Zn4RhCu (I4/mmm)

This crystal was modelled from Mg4RhCu (I422; itself a constructed crystal) by replacing Mg by Zn.

PBEsol: plane-wave DFT (our DFT code), gave the structure
HSE06: hybrid DFT (our DFT code), relaxed for itself
MACE-MPA-0: machine-learned potential, relaxed for itself
r2SCAN: meta-GGA DFT (our DFT code), relaxed for itself

Computing times, on virtual CPUs of a shared Intel Xeon server
Method | k-points | One run
PBEsol (our DFT code) | 9×9×9 | 50 s on 1 CPU
MS-B86bl (VASP) | 9×9×9 | not given
r2SCAN (our DFT code) | 9×9×9 | 45 s on 1 CPU
HSE06 (our DFT code) | 9×9×9 | 53 s on 8 CPUs
MACE-MPA-0 | n/a | under 1 s on 1 CPU
One run is the wall time to compute the 6-atom cell from scratch, at fixed geometry with those k-points, plus any analysis of its bands, orbitals and charges, which differs between methods.

{"space_group": "I4/mmm (No. 139)", "abc_angstrom": [6.022, 6.022, 5.272], "angles": [90, 90, 90], "sites": [["Zn", "8f", 0.25, 0.25, 0.25], ["Cu", "2b", 0, 0, 0.5], ["Rh", "2a", 0, 0, 0]]}

At 0 K, PBEsol finds no imaginary vibration at the zone centre.

Formation energy (eV/atom): PBEsol gives −0.183, HSE06 gives −0.294, MACE-MPA-0 gives −0.206, r2SCAN gives −0.239
Volume per atom (Å³): PBEsol gives 15.93, HSE06 gives 16.59, MACE-MPA-0 gives 16.86, r2SCAN gives 16.12
Bulk modulus (GPa): PBEsol gives 111, MACE-MPA-0 gives 90, r2SCAN gives 109
Shear modulus (GPa): PBEsol gives 49, MACE-MPA-0 gives 38, r2SCAN gives 49
Highest TO phonon at Γ (cm⁻¹): PBEsol gives 294, MACE-MPA-0 gives 270, r2SCAN gives 289

It has no band gap in PBEsol. It has none in HSE06 either.